Relaxed structures: P63/mmc AuSn(10-11) on P4/nmm TaMoN(001)

1 cell of AuSn(10-11) on 3 of TaMoN(001), with [1-210] along [110]; the film is strained by +0.2% and −3.2% in the plane and +2.2% along its normal. The learned potential PET-MAD placed the film on the substrate, for up to three pairs of terminations. DFT then relaxed up to 6 Å on each side of the interface, with the rest of the substrate held and the rest of the film rigid, and the same atoms of each slab alone.

The interface (8 Au, 12 Mo, 12 N, 8 Sn and 12 Ta atoms), relaxed in r2SCAN+rVV10:
52
Lattice="3.0719 3.0719 0 -6.1437 3.0719 0 0 0 40.32" pbc="T T F"
N -0.003 1.529 6.653
N -3.075 4.601 6.653
N -0.003 4.601 6.653
Ta -4.61 3.066 7.016
Ta -1.538 3.066 7.016
Ta 1.534 3.066 7.016
Mo -0.004 1.532 8.847
Mo -3.076 4.604 8.847
Mo -0.005 4.604 8.847
Mo -4.614 3.068 10.333
Mo -1.542 3.068 10.333
Mo 1.53 3.068 10.333
Ta -3.072 1.536 12.168
Ta 0 1.536 12.168
Ta -3.072 4.608 12.168
N -4.608 3.072 12.507
N -1.536 3.072 12.507
N 1.536 3.072 12.507
N -3.072 1.536 14.423
N 0 1.536 14.423
N -3.072 4.608 14.423
Ta -4.608 3.072 14.761
Ta -1.536 3.072 14.761
Ta 1.536 3.072 14.761
Mo -3.075 1.538 16.607
Mo -0.003 1.538 16.606
Mo -3.074 4.61 16.607
Mo -4.612 3.076 18.095
Mo -1.544 3.08 18.095
Mo 1.535 3.072 18.094
Ta -3.075 1.539 20.017
Ta -0.01 1.544 20.022
Ta -3.082 4.617 20.068
N -4.615 3.078 20.23
N 1.526 3.08 20.247
N -1.541 3.076 20.255
Sn 0.375 1.162 22.949
Sn -3.294 1.751 22.902
Au -3.057 4.592 23.077
Au -1.281 2.82 24.512
Au 0.368 1.145 25.945
Sn -2.989 4.508 25.928
Sn 0.638 3.963 26.302
Au -4.205 2.653 27.653
Sn 0.213 1.307 29.005
Au 0.481 4.114 29.248
Sn -2.317 3.84 29.442
Au 2.112 2.477 30.827
Sn 0.36 4.227 32.127
Au -2.413 3.93 32.403
Sn -5.108 3.555 32.734
Au -0.691 2.203 33.663

The strained slab of P63/mmc AuSn(10-11) alone (8 Au and 8 Sn atoms), relaxed in r2SCAN+rVV10:
16
Lattice="3.0719 3.0719 0 -6.1437 3.0719 0 0 0 24" pbc="T T F"
Sn -3.358 1.816 6.502
Sn 0.336 1.16 6.945
Au -3.16 4.661 6.923
Au -1.347 2.894 8.211
Sn -3.049 4.536 9.734
Au 0.273 1.2 9.865
Sn 0.545 4.035 10.002
Au -4.231 2.667 11.477
Sn 0.188 1.322 12.83
Au 0.455 4.128 13.073
Sn -2.343 3.854 13.267
Au 2.086 2.491 14.651
Sn 0.334 4.242 15.952
Au -2.438 3.944 16.228
Sn -5.134 3.569 16.559
Au -0.717 2.217 17.488

The interface (8 Au, 12 Mo, 12 N, 8 Sn and 12 Ta atoms), relaxed in r2SCAN+rVV10:
52
Lattice="3.0719 3.0719 0 -6.1437 3.0719 0 0 0 40.32" pbc="T T F"
N -0.003 1.529 6.856
N -3.075 4.601 6.856
N -0.003 4.601 6.856
Ta -4.61 3.066 7.219
Ta -1.538 3.066 7.219
Ta 1.534 3.066 7.219
Mo -0.004 1.532 9.05
Mo -3.076 4.604 9.05
Mo -0.005 4.604 9.05
Mo -4.614 3.068 10.536
Mo -1.542 3.068 10.536
Mo 1.53 3.068 10.536
Ta -3.072 1.536 12.371
Ta 0 1.536 12.371
Ta -3.072 4.608 12.371
N -4.608 3.072 12.71
N -1.536 3.072 12.71
N 1.536 3.072 12.71
N -3.072 1.536 14.626
N 0 1.536 14.626
N -3.072 4.608 14.626
Ta -4.608 3.072 14.964
Ta -1.536 3.072 14.964
Ta 1.536 3.072 14.964
Mo -3.075 1.539 16.809
Mo 0 1.536 16.808
Mo -3.07 4.606 16.809
Mo -4.609 3.071 18.315
Mo -1.539 3.075 18.307
Mo 1.541 3.066 18.279
Ta -3.081 1.545 20.233
Ta -0.007 1.54 20.187
Ta -3.034 4.57 20.278
N 1.562 3.046 20.38
N -4.621 3.083 20.479
N -1.518 3.053 20.47
Au 1.188 3.428 22.635
Sn -3.605 2.054 23.517
Au -3.15 4.677 23.456
Sn 0.205 1.331 24.045
Au -1.664 3.187 25.354
Sn -3.411 4.874 26.64
Au -0.033 1.506 26.85
Sn 0.258 4.307 27.123
Au -4.577 2.976 28.436
Sn -0.139 1.614 29.848
Au 0.118 4.426 30.05
Sn -2.676 4.149 30.22
Au 1.768 2.779 31.641
Sn 0.066 4.482 33.024
Au -2.596 4.076 33.066
Sn 0.676 0.803 33.404

The strained slab of P63/mmc AuSn(10-11) alone (8 Au and 8 Sn atoms), relaxed in r2SCAN+rVV10:
16
Lattice="3.0719 3.0719 0 -6.1437 3.0719 0 0 0 24" pbc="T T F"
Au 1.139 3.555 6.55
Sn -3.7 2.171 7.455
Au -3.317 4.882 7.88
Sn 0.097 1.5 8.048
Au -1.666 3.215 9.33
Sn -3.421 4.886 10.775
Au -0.082 1.562 10.971
Sn 0.197 4.39 11.066
Au -4.586 3.001 12.515
Sn -0.148 1.638 13.928
Au 0.108 4.451 14.13
Sn -2.686 4.174 14.3
Au 1.759 2.804 15.72
Au -2.606 4.1 17.145
Sn 0.056 4.507 17.104
Sn 0.666 0.828 17.484
